Relaxed crystal structures

HfAu9 (C2/m), relaxed in r2SCAN:
{"group": "C2/m", "cell": {"a": 9.262, "b": 4.101, "c": 9.349, "beta": 91.54}, "sites": [["Hf", "2a", 0, 0, 0], ["Au", "2d", 0, 0.5, 0.5], ["Au", "4i", 0.0993, 0, 0.2978], ["Au", "4i", 0.2025, 0, 0.5991], ["Au", "4i", 0.2985, 0, 0.9032], ["Au", "4i", 0.4066, 0, 0.1987]]}

Hf4AsTe7 (P3m1), relaxed in r2SCAN:
{"group": "P3m1", "cell": {"a": 7.903, "c": 6.869}, "sites": [["Hf", "3d", 0.16, 0.84, 0.5], ["Hf", "1c", "2/3", "1/3", 0.492], ["As", "1a", 0, 0, 0.7116], ["Te", "3d", 0.5005, 0.4995, 0.7489], ["Te", "3d", 0.8325, 0.1675, 0.2333], ["Te", "1b", "1/3", "2/3", 0.2476]]}

AuHf4Te8 (P-3m1), relaxed in r2SCAN:
{"group": "P-3m1", "cell": {"a": 8.037, "c": 6.96}, "sites": [["Hf", "1a", 0, 0, 0], ["Hf", "3e", 0.5, 0, 0], ["Au", "1b", 0, 0, 0.5], ["Te", "6i", 0.1696, 0.8304, 0.2501], ["Te", "2d", "1/3", "2/3", 0.751]]}

AuHf4Te8 (P3m1), relaxed in r2SCAN:
{"group": "P3m1", "cell": {"a": 8.17, "c": 7.029}, "sites": [["Hf", "1a", 0, 0, 0], ["Hf", "3d", 0.501, 0.499, 0.0451], ["Au", "1b", "1/3", "2/3", 0.2758], ["Te", "3d", 0.1457, 0.8543, 0.2891], ["Te", "3d", 0.8276, 0.1724, 0.7919], ["Te", "1b", "1/3", "2/3", 0.7928], ["Te", "1c", "2/3", "1/3", 0.2893]]}

Hf9GeTe17 (P3m1), relaxed in r2SCAN:
{"group": "P3m1", "cell": {"a": 11.923, "c": 6.932}, "sites": [["Hf", "3d", 0.1072, 0.8928, 0.5], ["Hf", "3d", 0.4447, 0.5553, 0.5023], ["Hf", "3d", 0.7783, 0.2217, 0.4972], ["Ge", "1a", 0, 0, 0.7156], ["Te", "1b", "1/3", "2/3", 0.7545], ["Te", "1c", "2/3", "1/3", 0.7479], ["Te", "6e", 0.3315, 0.0013, 0.7513], ["Te", "3d", 0.2216, 0.7784, 0.2514], ["Te", "3d", 0.5549, 0.4451, 0.246], ["Te", "3d", 0.8884, 0.1116, 0.2405]]}

Sc3Hf9AsTe23 (P31m), relaxed in r2SCAN:
{"group": "P31m", "cell": {"a": 13.819, "c": 6.84}, "sites": [["Hf", "3c", 0.1585, 0, 0.5], ["Sc", "3c", 0.6669, 0, 0.4951], ["Hf", "6d", 0.5019, 0.6682, 0.4962], ["As", "1a", 0, 0, 0.7137], ["Te", "6d", 0.3318, 0.1649, 0.75], ["Te", "3c", 0.4978, 0, 0.75], ["Te", "2b", "1/3", "2/3", 0.7504], ["Te", "3c", 0.8336, 0, 0.2358], ["Te", "3c", 0.3306, 0, 0.243], ["Te", "6d", 0.1682, 0.666, 0.2416]]}

Hf9SbTe17 (P3m1), relaxed in r2SCAN:
{"group": "P3m1", "cell": {"a": 11.963, "c": 6.983}, "sites": [["Hf", "3d", 0.1086, 0.8914, 0.5037], ["Hf", "3d", 0.4444, 0.5556, 0.5], ["Hf", "3d", 0.7782, 0.2218, 0.4998], ["Sb", "1a", 0, 0, 0.7573], ["Te", "1b", "1/3", "2/3", 0.7508], ["Te", "1c", "2/3", "1/3", 0.7487], ["Te", "6e", 0.3335, 0.0006, 0.7504], ["Te", "3d", 0.2215, 0.7785, 0.2523], ["Te", "3d", 0.5554, 0.4446, 0.25], ["Te", "3d", 0.8886, 0.1114, 0.248]]}

HfAu8 (P-31m), relaxed in revTPSS:
{"group": "P-31m", "cell": {"a": 5.012, "c": 7.141}, "sites": [["Hf", "1a", 0, 0, 0], ["Au", "2c", "1/3", "2/3", 0], ["Au", "6k", 0.33, 0, 0.3318]]}

Sc3Hf6Ti3AsTe23 (P31m), relaxed in revTPSS:
{"group": "P31m", "cell": {"a": 13.388, "c": 6.65}, "sites": [["Ti", "3c", 0.1572, 0, 0.505], ["Sc", "3c", 0.6681, 0, 0.5002], ["Hf", "6d", 0.5027, 0.6689, 0.5011], ["As", "1a", 0, 0, 0.7171], ["Te", "6d", 0.3251, 0.1598, 0.764], ["Te", "3c", 0.4981, 0, 0.7694], ["Te", "2b", "1/3", "2/3", 0.7692], ["Te", "3c", 0.84, 0, 0.2379], ["Te", "3c", 0.3244, 0, 0.2392], ["Te", "6d", 0.167, 0.6659, 0.2319]]}

Sc6Hf7Ti3AsTe31 (P3m1), relaxed in r2SCAN:
{"group": "P3m1", "cell": {"a": 15.867, "c": 6.795}, "sites": [["Ti", "3d", 0.0794, 0.9206, 0.505], ["Hf", "3d", 0.8347, 0.1653, 0.5037], ["Hf", "3d", 0.5817, 0.4183, 0.5048], ["Hf", "1b", "1/3", "2/3", 0.5155], ["Sc", "6e", 0.3316, 0.4158, 0.5102], ["As", "1a", 0, 0, 0.7011], ["Te", "6e", 0.2392, -0.0013, 0.7567], ["Te", "3d", 0.5013, 0.4987, 0.7655], ["Te", "3d", 0.2494, 0.7506, 0.7703], ["Te", "3d", 0.751, 0.249, 0.7603], ["Te", "3d", 0.919, 0.081, 0.2508], ["Te", "3d", 0.1608, 0.8392, 0.2579], ["Te", "3d", 0.4158, 0.5842, 0.2555], ["Te", "1c", "2/3", "1/3", 0.2514], ["Te", "6e", 0.6682, 0.5846, 0.248]]}

Sc3Hf6Ti3AsTe23 (P31m), relaxed in r2SCAN:
{"group": "P31m", "cell": {"a": 13.684, "c": 6.81}, "sites": [["Ti", "3c", 0.1567, 0, 0.505], ["Sc", "3c", 0.6681, 0, 0.5017], ["Hf", "6d", 0.5031, 0.669, 0.5023], ["As", "1a", 0, 0, 0.703], ["Te", "6d", 0.3247, 0.1593, 0.7533], ["Te", "3c", 0.4979, 0, 0.759], ["Te", "2b", "1/3", "2/3", 0.7589], ["Te", "3c", 0.8396, 0, 0.2502], ["Te", "3c", 0.3247, 0, 0.2511], ["Te", "6d", 0.1672, 0.6657, 0.2451]]}

Lu3Hf13AsTe31 (P3m1), relaxed in r2SCAN:
{"group": "P3m1", "cell": {"a": 16.061, "c": 6.929}, "sites": [["Hf", "3d", 0.0791, 0.9209, 0.503], ["Lu", "3d", 0.8338, 0.1662, 0.4979], ["Hf", "3d", 0.5832, 0.4168, 0.5002], ["Hf", "1b", "1/3", "2/3", 0.5008], ["Hf", "6e", 0.332, 0.4147, 0.5002], ["As", "1a", 0, 0, 0.7118], ["Te", "6e", 0.2467, -0.0054, 0.7537], ["Te", "3d", 0.4996, 0.5004, 0.7499], ["Te", "3d", 0.2503, 0.7497, 0.7509], ["Te", "3d", 0.7478, 0.2522, 0.7529], ["Te", "3d", 0.9185, 0.0815, 0.2385], ["Te", "3d", 0.1659, 0.8341, 0.2512], ["Te", "3d", 0.4161, 0.5839, 0.2516], ["Te", "1c", "2/3", "1/3", 0.2489], ["Te", "6e", 0.6605, 0.5812, 0.2443]]}

Sc3Hf6Ti3AsTe23 (P3), relaxed in r2SCAN:
{"group": "P3", "cell": {"a": 13.673, "c": 6.791}, "sites": [["Ti", "3d", 0.1658, -0.0015, 0.502], ["Sc", "3d", 0.6675, -0.0004, 0.4997], ["Hf", "3d", 0.4927, 0.6671, 0.5051], ["Hf", "3d", 0.666, 0.5017, 0.5003], ["As", "1b", "1/3", "2/3", 0.7225], ["Te", "1a", 0, 0, 0.742], ["Te", "1c", "2/3", "1/3", 0.7574], ["Te", "3d", 0.327, 0.1594, 0.7531], ["Te", "3d", 0.1611, 0.3284, 0.7532], ["Te", "3d", 0.4985, -0.0012, 0.7585], ["Te", "3d", 0.8413, 0.0004, 0.2546], ["Te", "3d", 0.3265, -0.003, 0.25], ["Te", "3d", 0.1662, 0.6666, 0.2369], ["Te", "3d", 0.667, 0.1678, 0.2424]]}

Sc3Hf6Ti3AsTe23 (P31m), relaxed in r2SCAN:
{"group": "P31m", "cell": {"a": 14.026, "c": 6.862}, "sites": [["Ti", "3c", 0.1978, 0, 0.51], ["Sc", "3c", 0.6541, 0, 0.524], ["Hf", "6d", 0.4966, 0.6667, 0.5208], ["As", "1a", 0, 0, 0.0771], ["Te", "6d", 0.3277, 0.1629, 0.7591], ["Te", "3c", 0.4943, 0, 0.7735], ["Te", "2b", "1/3", "2/3", 0.7772], ["Te", "3c", 0.8513, 0, 0.3233], ["Te", "3c", 0.3389, 0, 0.2595], ["Te", "6d", 0.1679, 0.665, 0.2682]]}
